Relaxed structures from a DFT study of the (201) twin boundary in monoclinic HfO2

They can include metastable forms and reference structures, such as a clean host or a free molecule. Learned potentials proposed many of the starting structures, and made any amorphous part.

One form of the boundary (60 Hf and 120 O atoms), relaxed in r2SCAN:
180
Lattice="5.1817 0 0 0 12.4945 0 1.987 -5.0409 32.9222" pbc="T T T"
O 1.718 0.937 0.025
O 3.921 6.217 0.319
Hf 2.381 4.61 0.439
Hf 4.965 10.323 0.598
O 1.304 8.685 0.832
O 4.314 1.486 1.013
O 0.898 3.349 1.06
O 3.831 8.644 1.383
Hf 2.801 0.239 1.625
Hf 0.187 7.057 1.648
O 1.269 11.134 1.868
O 3.481 3.922 2.062
O 1.687 5.77 2.114
O 3.94 11.102 2.427
Hf 4.974 2.678 2.635
Hf 2.362 9.468 2.72
O 1.32 1.042 2.956
O 4.294 6.356 3.329
O 0.9 8.194 3.283
O 3.85 1.054 3.466
Hf 2.772 5.112 3.672
Hf 5.379 11.905 3.771
O 1.307 3.471 3.903
O 3.546 8.879 4.259
O 1.714 10.698 4.312
O 3.977 3.541 4.589
Hf 2.361 1.798 4.761
O 1.435 5.902 4.992
Hf 4.971 7.571 4.992
O 0.886 0.631 5.449
O 4.27 11.353 5.4
Hf 0.361 4.377 5.674
Hf 2.823 10.012 5.949
O 4.25 5.948 6.139
O 1.263 8.546 6.094
O 1.763 3.041 6.336
O 3.519 1.211 6.384
O 3.948 8.412 6.673
Hf 5.042 -0.055 7.092
O 1.336 11.009 7.14
Hf 3.3 2.78 7.688
O 4.878 4.121 7.674
Hf 5.522 9.209 7.703
O 3.965 10.691 7.816
O 2.33 4.592 8.304
Hf 3.857 5.981 8.333
O 4.879 1.66 8.547
O 5.222 7.485 8.875
O 1.904 9.223 9.028
O 2.411 2.131 9.319
Hf 0.858 3.553 9.47
Hf 3.297 10.507 9.804
O 4.857 -0.57 9.873
O 2.713 6.735 9.9
O 4.618 5.006 9.987
O 2.301 -0.436 10.462
Hf 3.837 1.119 10.534
Hf 1.236 7.924 10.563
O 4.8 9.546 10.846
O 5.249 2.503 11.082
O 1.918 4.293 11.063
O 2.262 9.592 11.477
Hf 0.755 -1.219 11.643
Hf 3.412 5.541 11.608
O 4.95 7.148 11.898
O 2.683 1.846 12.15
O 4.537 0.092 12.279
O 2.288 7.154 12.396
Hf 1.221 3.11 12.72
Hf 3.807 8.789 12.728
O 4.841 4.726 12.946
O 1.897 -0.578 13.245
O 5.251 10.099 13.298
O 2.329 4.77 13.503
Hf 5.981 6.369 13.744
Hf 3.358 0.713 13.823
O 4.926 2.314 14.053
O 2.677 9.471 14.295
O 4.474 7.624 14.352
O 2.25 2.374 14.602
Hf 3.799 3.97 14.825
Hf 1.212 -1.731 14.885
O 4.837 -0.12 15.144
O 1.885 7.064 15.337
O 5.316 5.199 15.402
O 2.315 -0.052 15.681
Hf 5.955 1.553 15.914
Hf 3.365 8.325 15.954
O 4.912 9.937 16.19
O 2.723 4.667 16.428
O 4.445 2.787 16.494
O 2.256 -2.483 16.733
Hf 3.804 -0.872 16.968
Hf 1.214 5.901 17.009
O 4.854 7.506 17.241
O 1.852 2.255 17.52
O 5.284 0.39 17.586
O 2.332 7.574 17.778
Hf 5.957 9.185 18.037
Hf 3.37 3.483 18.097
O 4.919 5.08 18.32
O 4.491 -2.017 18.627
O 2.695 -0.171 18.571
O 2.243 5.139 18.869
Hf 3.811 6.741 19.099
Hf 1.187 1.085 19.178
O 4.84 2.684 19.419
O 1.918 -2.645 19.625
O 5.272 8.031 19.677
O 2.327 2.728 19.976
Hf 3.361 -1.335 20.194
Hf 5.948 4.343 20.202
O 4.88 0.3 20.526
O 2.632 7.362 20.644
O 4.486 5.608 20.773
O 2.219 0.305 21.024
Hf 3.757 1.912 21.314
Hf 6.414 8.672 21.279
O 4.907 -2.138 21.445
O 1.919 4.95 21.84
O 5.251 3.16 21.859
O 2.369 -2.092 22.076
Hf 5.933 -0.47 22.359
Hf 3.332 6.335 22.388
O 4.867 7.89 22.46
O 2.551 2.448 22.935
O 4.455 0.719 23.023
O 2.311 8.023 23.049
Hf 3.872 -3.053 23.119
Hf 6.311 3.9 23.453
O 4.757 5.323 23.603
O 5.264 -1.769 23.894
O 1.947 -0.031 24.048
O 2.29 5.793 24.375
Hf 3.311 1.473 24.589
O 4.838 2.862 24.618
O 3.203 -3.238 25.106
Hf 1.647 -1.755 25.219
O 2.291 3.333 25.249
Hf 3.869 4.674 25.234
O 5.833 -3.556 25.782
Hf 2.126 7.509 25.83
O 3.221 -0.958 26.249
O 3.65 6.243 26.538
O 5.406 4.412 26.586
O 5.906 -1.092 26.828
O 2.918 1.506 26.784
Hf 4.346 -2.558 26.973
Hf 6.807 3.077 27.248
O 2.898 -3.899 27.523
O 6.282 6.823 27.473
Hf 2.198 -0.118 27.93
O 5.734 1.552 27.93
Hf 4.808 5.656 28.161
O 3.191 3.913 28.333
O 5.454 -3.244 28.61
O 3.622 -1.426 28.664
O 5.862 3.983 29.019
Hf 1.789 -4.452 29.151
Hf 4.397 2.342 29.25
O 3.319 6.4 29.457
O 6.269 -0.74 29.639
O 2.874 1.098 29.594
O 5.849 6.412 29.966
Hf 4.807 -2.014 30.202
Hf 2.195 4.776 30.287
O 3.229 -3.648 30.495
O 5.481 1.684 30.808
O 3.688 3.532 30.86
O 5.9 -3.68 31.054
Hf 6.981 0.397 31.274
Hf 4.368 7.215 31.298
O 3.338 -1.191 31.539
O 6.271 4.104 31.862
O 2.855 5.967 31.909
O 5.865 -1.231 32.09
Hf 2.204 -2.869 32.324
Hf 4.788 2.843 32.483
O 3.247 1.237 32.603
O 5.451 6.517 32.897

One form of the boundary (60 Hf and 120 O atoms), relaxed in r2SCAN:
180
Lattice="5.1817 0 0 0 12.4945 0 1.9859 -5.0405 32.9206" pbc="T T T"
O 1.718 0.937 0.025
O 3.922 6.217 0.319
Hf 2.381 4.611 0.44
Hf 4.965 10.323 0.598
O 1.304 8.685 0.832
O 4.314 1.486 1.013
O 0.897 3.35 1.06
O 3.831 8.644 1.383
Hf 2.801 0.238 1.625
Hf 0.188 7.056 1.648
O 1.269 11.134 1.868
O 3.48 3.922 2.062
O 1.688 5.77 2.114
O 3.94 11.102 2.427
Hf 4.973 2.677 2.635
Hf 2.362 9.467 2.719
O 1.32 1.042 2.956
O 4.295 6.356 3.328
O 0.899 8.194 3.283
O 3.85 1.054 3.466
Hf 2.772 5.112 3.673
Hf 5.379 11.905 3.771
O 1.306 3.471 3.903
O 3.546 8.879 4.258
O 1.715 10.698 4.312
O 3.977 3.54 4.589
Hf 2.361 1.798 4.761
O 1.434 5.902 4.992
Hf 4.97 7.571 4.991
O 0.886 0.63 5.449
O 4.27 11.353 5.399
Hf 0.361 4.376 5.673
Hf 2.823 10.011 5.949
O 4.248 5.947 6.136
O 1.262 8.546 6.093
O 1.763 3.041 6.336
O 3.519 1.211 6.384
O 3.947 8.411 6.673
Hf 5.042 -0.056 7.091
O 1.336 11.009 7.139
Hf 3.299 2.78 7.688
O 4.878 4.122 7.673
Hf 5.521 9.209 7.703
O 3.965 10.691 7.815
O 2.33 4.592 8.304
Hf 3.857 5.981 8.332
O 4.879 1.662 8.548
O 5.222 7.485 8.874
O 1.904 9.222 9.028
O 2.411 2.131 9.319
Hf 0.857 3.553 9.469
Hf 3.296 10.507 9.803
O 4.857 -0.569 9.872
O 2.713 6.735 9.899
O 4.617 5.006 9.986
O 2.301 -0.436 10.461
Hf 3.837 1.119 10.533
Hf 1.236 7.924 10.563
O 4.799 9.546 10.845
O 5.249 2.504 11.082
O 1.917 4.293 11.063
O 2.261 9.592 11.477
Hf 0.754 -1.219 11.642
Hf 3.411 5.542 11.607
O 4.95 7.149 11.898
O 2.683 1.846 12.149
O 4.536 0.092 12.278
O 2.288 7.154 12.396
Hf 1.22 3.111 12.719
Hf 3.807 8.789 12.727
O 4.841 4.726 12.945
O 1.896 -0.578 13.244
O 5.251 10.098 13.297
O 2.329 4.77 13.503
Hf 5.981 6.369 13.744
Hf 3.357 0.713 13.822
O 4.925 2.315 14.052
O 2.677 9.471 14.295
O 4.473 7.624 14.351
O 2.249 2.374 14.601
Hf 3.799 3.97 14.824
Hf 1.211 -1.731 14.884
O 4.836 -0.12 15.143
O 1.884 7.064 15.336
O 5.316 5.198 15.402
O 2.315 -0.052 15.68
Hf 5.954 1.553 15.913
Hf 3.364 8.326 15.953
O 4.912 9.937 16.189
O 2.723 4.668 16.427
O 4.444 2.786 16.493
O 2.256 -2.483 16.732
Hf 3.803 -0.872 16.967
Hf 1.214 5.901 17.008
O 4.853 7.506 17.241
O 1.851 2.256 17.519
O 5.283 0.39 17.585
O 2.332 7.574 17.777
Hf 5.957 9.185 18.037
Hf 3.369 3.484 18.097
O 4.919 5.08 18.32
O 4.491 -2.017 18.626
O 2.695 -0.17 18.57
O 2.242 5.14 18.869
Hf 3.811 6.741 19.099
Hf 1.187 1.085 19.177
O 4.839 2.684 19.418
O 1.917 -2.644 19.624
O 5.272 8.032 19.676
O 2.327 2.728 19.975
Hf 3.361 -1.335 20.193
Hf 5.947 4.343 20.201
O 4.88 0.3 20.525
O 2.632 7.362 20.643
O 4.485 5.608 20.772
O 2.218 0.305 21.023
Hf 3.756 1.912 21.314
Hf 6.414 8.673 21.278
O 4.906 -2.138 21.444
O 1.919 4.95 21.839
O 5.25 3.161 21.858
O 2.368 -2.092 22.076
Hf 5.932 -0.47 22.358
Hf 3.331 6.335 22.388
O 4.867 7.89 22.459
O 2.55 2.448 22.934
O 4.455 0.719 23.022
O 2.311 8.023 23.049
Hf 3.871 -3.053 23.118
Hf 6.311 3.901 23.452
O 4.757 5.323 23.602
O 5.264 -1.768 23.893
O 1.946 -0.031 24.047
O 2.289 5.792 24.373
Hf 3.311 1.473 24.588
O 4.838 2.862 24.617
O 3.203 -3.237 25.105
Hf 1.646 -1.755 25.218
O 2.29 3.332 25.248
Hf 3.868 4.674 25.233
O 5.832 -3.555 25.781
Hf 2.125 7.51 25.829
O 3.22 -0.957 26.248
O 3.649 6.243 26.537
O 5.405 4.413 26.585
O 5.905 -1.092 26.827
O 2.92 1.507 26.785
Hf 4.345 -2.557 26.972
Hf 6.807 3.078 27.247
O 2.897 -3.899 27.521
O 6.282 6.824 27.471
Hf 2.197 -0.117 27.929
O 5.733 1.552 27.928
Hf 4.807 5.656 28.16
O 3.191 3.914 28.332
O 5.453 -3.244 28.609
O 3.621 -1.425 28.662
O 5.861 3.983 29.018
Hf 1.788 -4.451 29.149
Hf 4.395 2.342 29.248
O 3.318 6.4 29.455
O 6.268 -0.74 29.638
O 2.873 1.098 29.593
O 5.848 6.412 29.965
Hf 4.806 -2.013 30.201
Hf 2.194 4.777 30.285
O 3.228 -3.648 30.493
O 5.48 1.684 30.806
O 3.687 3.532 30.858
O 5.899 -3.68 31.052
Hf 6.98 0.398 31.273
Hf 4.367 7.216 31.296
O 3.337 -1.19 31.538
O 6.27 4.104 31.861
O 2.854 5.968 31.907
O 5.864 -1.231 32.089
Hf 2.203 -2.869 32.322
Hf 4.787 2.843 32.481
O 3.246 1.237 32.602
O 5.449 6.517 32.896

One form of the boundary (60 Hf and 120 O atoms), relaxed in r2SCAN:
180
Lattice="5.1817 0 0 0 12.4945 0 1.7318 4.0235 33.3781" pbc="T T T"
O 3.497 0.898 0.018
O 1.266 6.231 0.271
Hf 0.174 10.352 0.497
Hf 2.827 4.587 0.571
O 3.822 8.729 0.734
O 0.926 1.493 1.122
O 4.304 3.309 1.162
O 1.303 8.72 1.301
Hf 4.933 7.055 1.508
Hf 2.453 0.254 1.669
O 3.898 11.105 1.816
O 1.696 3.935 2.157
O 3.508 5.763 2.155
O 1.268 11.13 2.485
Hf 2.779 9.489 2.593
Hf 0.229 2.662 2.772
O 3.958 1.002 2.968
O 0.971 6.47 3.032
O 4.216 8.206 3.158
O 1.441 1.045 3.613
Hf 2.362 5.165 3.799
Hf 5.093 11.96 3.852
O 3.899 3.43 4.097
O 3.575 10.69 4.267
O 1.652 8.856 4.367
O 1.251 3.461 4.623
Hf 5.318 7.43 4.696
O 3.964 5.872 4.815
Hf 2.784 1.938 4.997
O 4.409 0.799 5.441
O 1.314 5.943 5.503
O 0.984 11.334 5.608
Hf 4.984 4.4 5.84
Hf 2.53 9.992 5.806
O 4.037 8.41 6.036
O 3.465 3.242 6.639
O 1.753 1.318 6.777
O 3.716 11.223 7.044
Hf 5.296 12.617 7.135
O 4.539 5.842 7.357
O 0.887 3.715 7.564
Hf 3.633 7.624 7.841
O 2.081 9.158 7.79
Hf 2.559 2.459 8.276
O 4.14 1.166 8.433
O 4.59 9.187 8.685
Hf 0.645 5.206 8.84
O 2.041 6.744 8.863
Hf 3.05 10.799 8.862
O 1.313 11.91 8.888
O 4.62 6.851 9.616
O 2.301 4.22 9.72
Hf 0.94 8.398 9.752
O 1.715 1.785 10.247
O 4.211 11.452 10.345
O 2.386 9.624 10.438
O 4.922 4.414 10.464
Hf 3.218 5.808 10.782
Hf 0.629 12.627 10.793
O 1.706 7.092 11.35
O 5.086 8.965 11.409
O 4.725 1.663 11.647
Hf 1.055 3.305 11.561
Hf 3.629 10.187 12.003
O 2.095 11.915 12.1
O 2.534 4.584 12.319
O 4.315 6.469 12.382
O 4.785 11.763 12.769
Hf 5.809 7.713 12.983
Hf 3.387 13.399 12.997
O 1.835 2.156 13.26
O 5.161 3.944 13.305
O 2.161 9.366 13.256
O 4.693 9.367 13.833
Hf 3.703 5.207 13.929
Hf 1.063 11.005 14.083
O 2.11 6.879 14.25
O 2.594 12.218 14.623
O 4.427 14.031 14.594
O 4.772 6.884 14.806
Hf 5.939 2.826 14.932
Hf 3.223 8.525 15.082
O 2.238 4.427 15.253
O 1.75 9.798 15.708
O 5.152 11.643 15.676
O 4.766 4.406 15.786
Hf 1.093 6.078 16.068
O 2.152 2.005 16.292
Hf 3.645 12.892 16.283
O 2.566 7.332 16.707
O 4.347 9.186 16.672
Hf 3.268 3.626 17.095
O 4.761 14.513 17.086
Hf 5.821 10.44 17.31
O 2.147 12.112 17.592
O 1.762 4.875 17.702
O 5.163 6.72 17.67
O 4.675 12.091 18.125
Hf 3.691 7.993 18.296
Hf 0.974 13.692 18.446
O 2.142 9.634 18.573
O 2.486 2.487 18.784
O 4.32 4.3 18.755
O 4.803 9.639 19.128
Hf 5.851 5.513 19.296
Hf 3.211 11.31 19.449
O 2.22 7.151 19.545
O 4.752 7.152 20.122
O 1.752 12.574 20.073
O 5.078 14.362 20.118
Hf 3.526 3.119 20.381
Hf 1.105 8.805 20.395
O 2.129 4.755 20.609
O 2.598 10.049 20.996
O 4.38 11.934 21.059
O 4.818 4.603 21.278
Hf 3.285 6.331 21.375
O 2.188 14.855 21.731
Hf 5.859 13.213 21.817
O 1.827 7.553 21.969
O 5.208 9.426 22.028
Hf 6.285 3.891 22.585
Hf 3.696 10.71 22.596
O 4.527 6.894 22.94
O 1.991 12.104 22.914
O 2.703 5.066 23.033
O 5.198 14.733 23.131
Hf 5.973 8.12 23.626
O 4.612 12.297 23.658
O 2.293 9.667 23.762
O 5.6 4.608 24.49
Hf 3.863 5.719 24.516
O 4.873 9.774 24.515
Hf 6.269 11.312 24.538
O 2.323 7.331 24.693
O 2.774 15.352 24.945
Hf 4.354 14.059 25.102
Hf 3.281 8.894 25.537
O 4.832 7.36 25.588
O 6.027 12.803 25.814
O 2.374 10.676 26.021
Hf 1.617 3.901 26.243
O 3.198 5.295 26.334
O 5.16 15.199 26.601
O 3.448 13.276 26.739
O 2.876 8.108 27.342
Hf 1.929 12.118 27.538
Hf 4.383 6.526 27.572
O 5.929 5.184 27.77
O 5.6 10.575 27.875
O 2.505 15.719 27.937
Hf 4.13 14.58 28.381
O 2.95 10.646 28.563
Hf 1.596 9.088 28.682
O 5.662 13.057 28.755
O 5.261 7.662 29.011
O 3.338 5.828 29.111
O 3.015 13.088 29.282
Hf 1.82 4.558 29.526
Hf 4.551 11.353 29.579
O 5.472 15.473 29.765
O 2.697 8.312 30.22
O 5.943 10.048 30.346
O 2.956 15.516 30.41
Hf 6.684 13.856 30.606
Hf 4.134 7.029 30.785
O 5.646 5.388 30.894
O 3.405 10.755 31.223
O 5.217 12.583 31.221
O 3.016 5.413 31.562
Hf 4.461 16.264 31.709
Hf 1.98 9.463 31.87
O 5.611 7.798 32.077
O 2.609 13.209 32.216
O 5.988 15.025 32.256
O 3.091 7.789 32.644
Hf 4.086 11.931 32.807
Hf 6.74 6.166 32.881
O 5.647 10.287 33.107
O 3.417 15.62 33.36

One form of the boundary (56 Hf and 112 O atoms), relaxed in r2SCAN:
168
Lattice="5.1817 0 0 0 12.4945 0 -1.7248 3.556 31.1985" pbc="T T T"
O 4.32 7.184 0.022
O 1.321 12.496 0.251
Hf 2.354 4.057 0.568
Hf 5.02 10.881 0.604
O 3.879 2.441 0.724
O 1.747 7.741 1.053
O 3.538 9.587 1.095
O 1.215 2.406 1.33
Hf 2.79 0.765 1.607
Hf 0.204 6.543 1.61
O 3.828 4.906 1.796
O 4.272 12.006 2.236
O 0.93 10.191 2.299
O 1.304 4.879 2.395
Hf 4.942 3.234 2.609
Hf 2.474 8.957 2.667
O 3.905 7.314 2.89
O 3.418 2.019 3.166
O 1.657 12.613 3.237
O 1.203 7.437 3.545
Hf 2.766 5.717 3.634
O 3.838 9.72 3.982
Hf 0.167 11.341 3.985
O 4.225 4.493 4.2
O 0.813 2.601 4.25
Hf 2.348 1.334 4.783
Hf -0.267 8.181 4.832
O 4.052 12.454 5.097
O 1.523 5.133 5.186
O 3.334 6.98 5.293
O 0.876 9.824 5.3
Hf 0.06 3.921 5.857
O 1.434 12.26 5.86
O 3.727 2.379 5.97
O 1.151 2.281 6.749
O 0.445 7.458 6.718
Hf -0.231 13.233 6.735
Hf 2.162 6.323 6.758
O 3.719 4.709 6.929
O 3.291 9.212 7.15
Hf 1.697 10.498 7.302
Hf 2.753 3.147 7.763
O 1.207 4.693 7.831
O 0.022 11.746 8.014
O 3.677 1.376 8.233
Hf 4.428 8.159 8.462
O 2.851 6.765 8.561
O 0.892 9.356 8.804
O 2.6 11.278 8.941
O 3.166 3.939 9.568
Hf 4.122 12.433 9.748
Hf 1.669 5.525 9.804
O 0.127 6.878 9.987
O 0.45 1.481 10.093
O 3.547 8.837 10.156
Hf 1.915 9.973 10.583
O 3.102 1.404 10.779
Hf 4.453 2.966 10.904
O 0.387 11.493 10.965
O 0.782 4.396 11.239
O 2.72 6.224 11.34
O 3.035 11.456 11.491
Hf 4.238 7.496 11.743
Hf 1.499 13.195 11.796
O 0.588 9.078 11.977
O 3.348 3.736 12.444
O 0.11 2.007 12.565
O 3.109 9.023 12.639
Hf -0.633 10.689 12.819
Hf 1.916 5.022 13.014
O 0.406 6.667 13.112
O 0.831 11.967 13.435
O 2.648 13.787 13.441
O 3.03 6.631 13.795
Hf 1.596 8.281 13.929
Hf 4.07 2.587 14.092
O 0.438 4.255 14.303
O 3.439 11.331 14.43
O 0.073 9.527 14.471
O 2.959 4.256 14.87
Hf 1.966 12.611 15.023
Hf -0.692 5.885 15.11
O 0.404 1.765 15.33
O 0.815 7.134 15.616
O 2.642 8.917 15.582
O 3.053 14.285 15.869
Hf 4.149 10.165 16.088
Hf 1.491 3.439 16.176
O 0.498 11.794 16.329
O 3.384 6.523 16.728
O 0.018 4.719 16.768
O 3.019 11.796 16.895
Hf -0.613 13.464 17.107
Hf 1.861 7.769 17.27
O 0.427 9.419 17.403
O 0.809 2.264 17.758
O 2.626 4.084 17.763
O 3.051 9.384 18.086
Hf 1.541 11.028 18.184
Hf 4.09 5.362 18.38
O 0.348 7.028 18.56
O 3.347 14.043 18.633
O 0.109 12.315 18.755
O 2.869 6.972 19.221
Hf 1.958 2.856 19.403
Hf -0.781 8.555 19.455
O 0.422 4.595 19.708
O 0.737 9.827 19.859
O 2.675 11.654 19.96
O 3.069 4.557 20.233
Hf -0.996 13.085 20.295
O 0.355 14.646 20.42
Hf 1.542 6.078 20.615
O -0.09 7.213 21.043
O 3.007 14.569 21.106
O 3.33 9.173 21.211
Hf 1.788 10.525 21.395
Hf -0.665 3.618 21.451
O 0.291 12.112 21.63
O 0.856 4.772 22.257
O 2.565 6.695 22.394
O 0.606 9.286 22.638
Hf -0.971 7.892 22.737
O -0.22 14.674 22.965
O 3.435 4.304 23.185
O 2.25 11.358 23.367
Hf 0.704 12.903 23.436
Hf 1.76 5.552 23.896
O 0.166 6.838 24.048
O -0.262 11.342 24.269
Hf 1.295 9.727 24.441
O 2.306 13.77 24.449
Hf 3.687 2.817 24.464
O 3.012 8.593 24.481
O -0.27 13.671 25.229
O 2.023 3.79 25.339
Hf 3.397 12.13 25.341
O 2.581 6.226 25.898
O 0.123 9.071 25.906
O 1.934 10.917 26.012
O -0.595 3.596 26.102
Hf -1.458 7.87 26.367
Hf 1.109 14.717 26.415
O 2.644 13.449 26.948
O -0.768 11.558 26.999
Hf 3.29 4.709 27.213
O -0.381 6.33 27.217
Hf 0.69 10.334 27.564
O 2.254 8.613 27.653
O 1.8 3.438 27.961
O 0.039 14.031 28.032
O -0.448 8.736 28.309
Hf 0.983 7.094 28.532
Hf -1.485 12.817 28.59
O 2.153 11.172 28.804
O 2.527 5.86 28.899
O -0.815 4.044 28.963
O -0.371 11.144 29.402
Hf 3.253 9.507 29.588
Hf 0.666 15.286 29.592
O 2.242 13.645 29.868
O -0.081 6.463 30.104
O 1.71 8.31 30.146
O -0.422 13.61 30.475
Hf -1.563 5.169 30.594
Hf 1.103 11.994 30.63
O 2.136 3.554 30.948
O -0.864 8.866 31.176
